Relaxed structures from a DFT study of an SnS-type monolayer of GeS; at -4% biaxial strain

They can include metastable forms, forms that only their symmetry keeps from distorting, and reference structures, such as a clean host or a free molecule. Many lattices were held, and may come from another functional.

A free-standing sheet (2 Ge and 2 S atoms), relaxed in r2SCAN+rVV10:
4
Lattice="4.4121 0 0 0 3.3935 0 0 0 17" pbc="T T F"
Ge 2.698 1.697 7.152
S 4.321 0 7.463
S 2.115 1.697 9.495
Ge 0.492 0 9.806

A free-standing sheet (2 Ge and 2 S atoms), relaxed in r2SCAN+rVV10:
4
Lattice="4.4121 0 0 0 3.3935 0 0 0 17" pbc="T T F"
Ge 1.838 1.697 7.096
S 0.2 0 7.548
S 2.407 1.697 9.452
Ge 0.769 0 9.904

A free-standing sheet (2 Ge and 2 S atoms), relaxed in r2SCAN+rVV10:
4
Lattice="4.4121 0 0 0 3.3935 0 0 0 17" pbc="T T F"
Ge 2.407 1.697 7.336
S 0.201 3.393 7.358
S 2.407 1.696 9.642
Ge 0.201 0.001 9.664

A free-standing sheet (2 Ge and 2 S atoms), relaxed in r2SCAN+rVV10 while held at one point of the path of reversal:
4
Lattice="4.4121 0 0 0 3.3935 0 0 0 17" pbc="T T F"
Ge 1.841 1.696 7.078
S 0.202 0 7.525
S 2.405 1.697 9.433
Ge 0.766 0 9.881

A free-standing sheet (2 Ge and 2 S atoms), relaxed in r2SCAN:
4
Lattice="4.5025 0 0 0 3.3939 0 0 0 17" pbc="T T F"
Ge 2.77 1.697 7.156
S 4.393 0 7.466
S 2.142 1.697 9.492
Ge 0.519 3.393 9.802

A free-standing sheet (2 Ge and 2 S atoms), relaxed in r2SCAN:
4
Lattice="4.5025 0 0 0 3.3939 0 0 0 17" pbc="T T F"
Ge 1.86 1.697 7.102
S 0.222 0 7.537
S 2.439 1.697 9.463
Ge 0.801 0 9.898

A free-standing sheet (2 Ge and 2 S atoms), relaxed in r2SCAN:
4
Lattice="4.5025 0 0 0 3.3939 0 0 0 17" pbc="T T F"
Ge 2.456 1.741 7.347
S 0.205 3.35 7.358
S 2.456 1.653 9.642
Ge 0.205 0.044 9.653

A free-standing sheet (2 Ge and 2 S atoms), relaxed in r2SCAN while held at one point of the path of reversal:
4
Lattice="4.5025 0 0 0 3.3939 0 0 0 17" pbc="T T F"
Ge 1.863 1.697 7.084
S 0.224 0 7.513
S 2.437 1.697 9.445
Ge 0.797 0 9.874

A free-standing sheet (2 Ge and 2 S atoms), relaxed in PBEsol:
4
Lattice="3.8701 0 0 0 3.5867 0 0 0 17" pbc="T T F"
S 0.061 0 7.309
Ge 2.226 1.793 7.269
S 1.996 1.793 9.649
Ge 0.291 0 9.689

A free-standing sheet (2 Ge and 2 S atoms), relaxed in PBEsol:
4
Lattice="3.8701 0 0 0 3.5867 0 0 0 17" pbc="T T F"
S 0.176 0 7.309
Ge 2.111 1.794 7.32
Ge 0.176 0 9.68
S 2.111 1.793 9.691

A free-standing sheet (2 Ge and 2 S atoms), relaxed in PBEsol while held at one point of the path of reversal:
4
Lattice="3.8701 0 0 0 3.5867 0 0 0 17" pbc="T T F"
S 0.176 0.004 7.303
Ge 2.11 1.79 7.312
S 2.111 1.797 9.683
Ge 0.177 3.583 9.673

A free-standing sheet (2 Ge and 2 S atoms), relaxed in LDA:
4
Lattice="3.806 0 0 0 3.5663 0 0 0 17" pbc="T T F"
S 0.07 0.001 7.31
Ge 2.179 1.782 7.275
S 1.973 1.783 9.648
Ge 0.276 0 9.684

A free-standing sheet (2 Ge and 2 S atoms), relaxed in LDA:
4
Lattice="3.806 0 0 0 3.5663 0 0 0 17" pbc="T T F"
S 0.173 0 7.315
Ge 2.076 1.783 7.32
Ge 0.173 0 9.68
S 2.076 1.783 9.685

A free-standing sheet (2 Ge and 2 S atoms), relaxed in LDA while held at one point of the path of reversal:
4
Lattice="3.806 0 0 0 3.5663 0 0 0 17" pbc="T T F"
S 0.173 0.006 7.306
Ge 2.076 1.777 7.309
S 2.076 1.789 9.673
Ge 0.173 3.56 9.671
